Relaxed structures from a DFT study of these cases:
- Al vacancy in PdAl (P213)
- Pd vacancy in PdAl (P213)
- Al on Pd's site in PdAl (P213)
- Pd on Al's site in PdAl (P213)
- interstitial Al in PdAl (P213)
- Al on Pd's site paired with interstitial Pd in PdAl (P213)

They can include metastable forms and reference structures, such as a clean host or a free molecule. Learned potentials proposed many of the starting structures, and made any amorphous part.

A periodic cell (Al65Pd63), relaxed in r2SCAN:
128
Lattice="9.731 9.731 0 9.731 0 9.731 9.731 -9.731 0" pbc="T T T"
Al 10.46 -9.004 0.728
Pd 5.594 -4.155 0.713
Pd 10.437 -4.125 0.719
Pd 15.315 -4.143 0.717
Pd 5.607 0.719 0.705
Pd 10.449 0.717 0.717
Pd 15.297 0.724 0.705
Al 16.288 3.182 0.745
Pd 10.437 5.566 0.724
Al 11.476 -6.409 0.767
Al 6.55 -1.684 0.753
Al 11.408 -1.668 0.754
Al 16.263 -1.675 0.751
Al 6.555 3.2 0.751
Al 11.411 3.179 0.757
Al 11.443 7.925 0.762
Pd 9.085 -6.679 1.697
Pd 13.898 -6.558 1.716
Al 8.059 -4.126 1.669
Al 12.928 -4.081 1.688
Pd 4.156 -1.726 1.709
Pd 9.008 -1.718 1.71
Pd 13.875 -1.706 1.716
Pd 18.771 -1.634 1.68
Al 3.324 0.767 1.743
Al 8.064 0.754 1.676
Al 12.911 0.757 1.679
Al 17.657 0.762 1.711
Pd 13.884 3.145 1.71
Pd 9.011 3.154 1.709
Al 8.056 5.639 1.68
Al 12.935 5.597 1.674
Pd 21.161 -0.646 3.05
Pd 16.316 -5.577 3.15
Pd 6.574 -0.721 3.143
Pd 16.319 4.135 3.139
Pd 11.442 4.152 3.144
Pd 11.448 -5.565 3.172
Al 10.483 -3.177 3.2
Al 15.347 -3.193 3.189
Pd 11.441 -0.72 3.154
Pd 16.288 -0.734 3.17
Al 5.651 1.689 3.196
Al 10.489 1.679 3.179
Al 15.329 1.674 3.204
Al 15.354 6.531 3.185
Al 10.476 6.556 3.181
Al 20.23 1.744 3.322
Al 13.847 -5.616 4.115
Pd 8.012 -3.162 4.138
Pd 17.75 -3.14 4.136
Al 8.965 -0.762 4.1
Al 13.825 -0.756 4.119
Al 18.7 -0.749 4.111
Pd 8.026 1.716 4.143
Al 8.975 4.119 4.093
Al 13.837 4.106 4.105
Al 18.698 4.112 4.106
Pd 12.87 6.588 4.134
Al 13.838 8.967 4.112
Pd 12.904 -8.014 4.165
Pd 12.882 -3.147 4.154
Pd 12.876 1.711 4.152
Pd 17.737 1.71 4.155
Pd 15.32 -9.014 5.582
Al 16.27 -6.542 5.615
Pd 10.449 -4.148 5.588
Pd 15.317 -4.146 5.585
Pd 20.176 -4.137 5.575
Al 11.412 -1.676 5.639
Al 16.268 -1.682 5.629
Al 21.132 -1.673 5.604
Pd 10.456 0.706 5.566
Pd 15.307 0.713 5.593
Pd 20.182 0.705 5.605
Al 11.406 3.204 5.597
Al 16.263 3.186 5.622
Al 21.151 3.196 5.649
Pd 15.31 5.579 5.579
Al 16.269 8.049 5.613
Al 12.921 -4.115 6.538
Al 17.781 -4.102 6.536
Al 8.057 0.751 6.531
Al 17.778 0.753 6.549
Al 12.917 5.623 6.531
Al 17.78 5.613 6.537
Pd 13.886 -6.581 6.583
Pd 18.728 -6.561 6.556
Pd 9.017 -1.727 6.566
Pd 13.868 -1.713 6.59
Pd 18.738 -1.713 6.574
Pd 23.601 -1.719 6.569
Al 12.913 0.745 6.556
Al 22.662 0.752 6.554
Pd 13.866 3.139 6.588
Pd 18.741 3.144 6.573
Al 10.494 1.712 7.926
Pd 16.322 -5.594 8.018
Pd 21.173 -5.576 8.005
Al 15.361 -3.195 8.049
Al 20.216 -3.182 8.046
Pd 16.307 -0.725 8.018
Pd 21.173 -0.724 8.012
Pd 26.028 -0.715 8.004
Pd 16.301 4.139 8.011
Pd 21.179 4.143 8.025
Al 15.345 6.538 8.048
Pd 11.412 -0.691 8.098
Al 15.336 1.67 8.058
Al 20.217 1.677 8.063
Al 25.102 1.68 8.055
Al 20.214 6.531 8.056
Al 18.658 8.927 8.926
Pd 17.828 -8.05 9.04
Al 18.714 -5.619 8.969
Pd 12.902 -3.175 8.996
Pd 17.75 -3.156 9.006
Pd 22.606 -3.157 9.009
Al 13.843 -0.762 8.982
Al 18.704 -0.759 8.972
Al 23.563 -0.767 8.969
Pd 17.744 1.71 9.006
Pd 22.617 1.709 9.01
Al 13.844 4.106 8.966
Al 18.701 4.1 8.964
Al 23.582 4.093 8.974
Pd 17.736 6.566 9.016
Pd 12.784 1.698 9.084

A periodic cell (Al63Pd65), relaxed in r2SCAN:
128
Lattice="9.731 9.731 0 9.731 0 9.731 9.731 -9.731 0" pbc="T T T"
Pd 10.442 -9.021 0.711
Al 11.382 -6.55 0.739
Pd 15.317 -4.157 0.725
Pd 5.59 -4.143 0.729
Pd 10.451 -4.146 0.724
Pd 5.586 0.724 0.72
Pd 10.451 0.718 0.719
Pd 15.315 0.706 0.726
Al 6.554 3.183 0.746
Al 11.415 3.191 0.746
Pd 10.458 5.583 0.707
Al 11.41 8.042 0.739
Al 6.546 -1.667 0.768
Al 11.413 -1.689 0.775
Al 16.27 -1.694 0.767
Al 16.266 3.184 0.759
Pd 13.854 -6.615 1.582
Pd 8.986 -6.598 1.703
Al 8.058 -4.11 1.68
Pd 4.145 -1.722 1.709
Pd 9.005 -1.699 1.723
Pd 13.883 -1.737 1.732
Pd 18.748 -1.713 1.709
Al 3.183 0.738 1.651
Al 12.923 0.745 1.683
Al 17.774 0.738 1.679
Al 8.044 0.774 1.681
Pd 13.876 3.146 1.715
Pd 9.031 3.151 1.699
Al 8.07 5.638 1.665
Al 12.921 5.619 1.669
Al 12.945 -4.177 1.766
Pd 11.314 -5.61 3.117
Pd 16.403 -5.573 3.108
Pd 21.166 -0.747 3.134
Pd 11.447 4.144 3.147
Al 15.308 -3.272 3.243
Al 10.477 -3.179 3.184
Pd 6.559 -0.685 3.158
Pd 11.431 -0.702 3.152
Pd 16.302 -0.742 3.155
Al 20.201 1.65 3.182
Al 10.478 1.682 3.192
Al 15.351 1.668 3.189
Al 5.556 1.765 3.214
Pd 16.302 4.146 3.152
Al 10.49 6.533 3.185
Al 15.356 6.55 3.192
Pd 12.849 -8.15 4.122
Pd 13.851 -5.613 4.119
Pd 8.015 -3.146 4.146
Pd 17.763 -3.142 4.145
Al 18.709 -0.757 4.111
Al 8.955 -0.739 4.111
Al 13.843 -0.74 4.113
Pd 12.879 1.714 4.145
Pd 17.742 1.708 4.144
Al 8.992 4.112 4.112
Al 13.841 4.108 4.109
Al 18.68 4.108 4.112
Pd 12.884 6.569 4.147
Al 13.843 8.948 4.109
Pd 12.84 -3.061 4.159
Pd 7.995 1.731 4.151
Pd 15.306 -9.007 5.586
Al 16.192 -6.489 5.577
Pd 10.456 -4.146 5.575
Pd 20.191 -4.143 5.589
Al 11.397 -1.663 5.639
Al 16.296 -1.65 5.636
Al 21.142 -1.675 5.622
Pd 10.439 0.725 5.584
Pd 15.321 0.728 5.589
Pd 20.187 0.719 5.586
Al 11.401 3.188 5.62
Al 16.282 3.191 5.625
Al 21.228 3.213 5.555
Pd 15.319 5.586 5.587
Al 16.272 8.059 5.623
Pd 15.412 -4.051 5.68
Al 12.975 -4.155 6.46
Al 8.039 0.766 6.539
Al 12.916 0.758 6.534
Al 17.797 0.767 6.545
Al 17.792 5.622 6.541
Pd 18.722 -6.577 6.57
Al 17.813 -4.096 6.564
Pd 9.006 -1.709 6.578
Pd 13.876 -1.701 6.59
Pd 18.76 -1.702 6.591
Pd 23.608 -1.717 6.586
Al 22.647 0.745 6.553
Pd 13.879 3.151 6.57
Pd 18.778 3.157 6.558
Al 12.924 5.624 6.551
Pd 13.891 -6.624 6.671
Pd 16.322 -5.587 8.031
Pd 21.171 -5.587 8.01
Pd 11.441 -0.716 8.019
Pd 16.323 -0.704 8.03
Pd 21.186 -0.728 8.033
Pd 26.041 -0.726 8.023
Al 10.471 1.678 8.043
Al 20.238 1.68 8.043
Pd 16.317 4.145 8.015
Pd 21.194 4.15 7.994
Al 20.23 6.538 8.038
Al 15.368 -3.168 8.082
Al 20.23 -3.187 8.065
Al 15.353 1.679 8.057
Al 25.101 1.665 8.069
Al 15.355 6.54 8.06
Al 13.84 4.111 8.949
Pd 17.751 -8.023 9.016
Al 18.706 -5.621 8.978
Pd 12.887 -3.162 8.99
Pd 22.621 -3.174 9.046
Pd 17.761 -3.141 9.028
Al 13.843 -0.754 8.975
Al 18.713 -0.751 8.981
Al 23.573 -0.778 8.993
Pd 12.866 1.702 8.985
Pd 17.764 1.722 9.004
Pd 22.615 1.698 9.03
Al 18.725 4.11 8.954
Al 23.575 4.111 8.992
Pd 17.754 6.577 9.006
Al 18.703 8.97 8.971

A periodic cell (Al65Pd64), relaxed in r2SCAN:
129
Lattice="9.731 9.731 0 9.731 0 9.731 9.731 -9.731 0" pbc="T T T"
Al 10.484 -8.741 0.229
Pd 15.304 -4.164 0.714
Pd 5.589 -4.135 0.716
Pd 10.436 -4.092 0.721
Al 6.534 -1.668 0.748
Al 16.218 -1.699 0.728
Pd 5.551 0.726 0.722
Pd 10.442 0.724 0.705
Pd 15.238 0.737 0.667
Al 6.529 3.172 0.741
Al 16.289 3.21 0.713
Pd 10.442 5.565 0.727
Al 11.506 -6.325 0.809
Al 11.407 -1.657 0.753
Al 11.409 3.185 0.752
Al 11.335 8.051 0.835
Al 17.502 0.811 1.544
Pd 9.08 -6.615 1.685
Pd 13.872 -6.574 1.736
Al 8.059 -4.121 1.661
Al 12.955 -4.046 1.686
Pd 18.618 -1.888 1.689
Pd 4.157 -1.716 1.7
Pd 8.998 -1.707 1.696
Pd 13.872 -1.692 1.713
Al 8.041 0.754 1.654
Al 12.892 0.775 1.663
Pd 9.003 3.134 1.686
Pd 13.883 3.155 1.694
Al 8.023 5.532 1.66
Al 12.926 5.631 1.686
Al 3.166 0.751 1.79
Pd 19.653 0.459 2.364
Pd 16.286 -5.606 3.148
Pd 6.594 -0.728 3.139
Pd 11.453 -0.707 3.138
Al 10.49 1.684 3.142
Pd 11.453 4.136 3.126
Pd 16.317 4.133 3.12
Pd 11.496 -5.408 3.205
Al 15.355 -3.192 3.186
Al 10.483 -3.11 3.212
Pd 16.294 -0.734 3.154
Al 5.631 1.664 3.191
Al 15.333 1.678 3.187
Al 10.488 6.499 3.2
Al 15.358 6.525 3.177
Pd 21.435 -0.975 3.354
Al 20.275 2.186 3.668
Al 13.864 -5.595 4.129
Pd 8.013 -3.132 4.131
Al 8.967 -0.751 4.08
Al 13.84 -0.741 4.108
Pd 8.018 1.717 4.122
Pd 12.889 1.709 4.126
Pd 17.746 1.698 4.139
Al 8.978 4.105 4.067
Al 13.87 4.079 4.098
Al 18.633 4.215 4.12
Pd 12.944 -8.004 4.206
Pd 17.715 -3.211 4.162
Pd 12.908 -3.109 4.169
Al 18.667 -0.893 4.207
Pd 12.956 6.488 4.2
Al 13.977 8.92 4.157
Pd 10.474 0.704 5.481
Al 11.441 3.246 5.537
Pd 15.349 -9.008 5.604
Al 16.271 -6.533 5.606
Pd 20.172 -4.152 5.592
Pd 10.465 -4.112 5.605
Pd 15.313 -4.133 5.605
Al 11.419 -1.66 5.631
Al 16.259 -1.686 5.632
Pd 15.327 0.713 5.577
Pd 20.203 0.669 5.618
Al 16.291 3.162 5.607
Pd 15.344 5.555 5.58
Al 16.295 8.041 5.634
Al 21.163 -1.753 5.716
Al 21.256 3.268 5.777
Pd 18.705 -6.515 6.505
Al 8.081 0.747 6.502
Al 12.939 0.737 6.525
Al 17.786 0.752 6.543
Pd 18.778 3.142 6.544
Al 17.796 5.615 6.54
Pd 13.917 -6.549 6.609
Al 12.925 -4.073 6.57
Al 17.769 -4.093 6.557
Pd 9.023 -1.711 6.564
Pd 13.868 -1.692 6.598
Pd 18.728 -1.725 6.613
Pd 23.635 -1.734 6.595
Al 22.681 0.743 6.556
Pd 13.886 3.122 6.583
Al 12.962 5.595 6.558
Al 10.569 1.801 7.659
Pd 16.313 -5.576 8.018
Pd 21.191 -5.554 7.991
Pd 16.292 -0.717 8.024
Pd 21.18 -0.721 8.032
Pd 26.039 -0.708 8.008
Al 25.102 1.691 8.042
Pd 16.313 4.121 7.993
Al 15.354 6.515 8.046
Al 15.336 -3.176 8.069
Al 20.212 -3.183 8.066
Pd 11.4 -0.661 8.071
Al 15.335 1.66 8.06
Al 20.215 1.675 8.056
Pd 21.182 4.18 8.07
Al 20.207 6.563 8.081
Pd 17.845 -8.012 8.938
Al 18.731 -5.611 8.958
Pd 22.612 -3.155 9.013
Pd 12.863 -3.122 9.039
Pd 17.738 -3.15 9.011
Al 18.693 -0.753 8.978
Al 23.557 -0.769 8.96
Al 13.806 -0.737 8.996
Pd 17.741 1.707 8.994
Pd 22.611 1.726 8.994
Al 13.86 4.104 8.96
Al 18.706 4.09 8.951
Al 23.577 4.128 8.992
Pd 17.715 6.52 9.001
Al 18.641 8.869 8.973
Pd 12.776 1.743 9.055
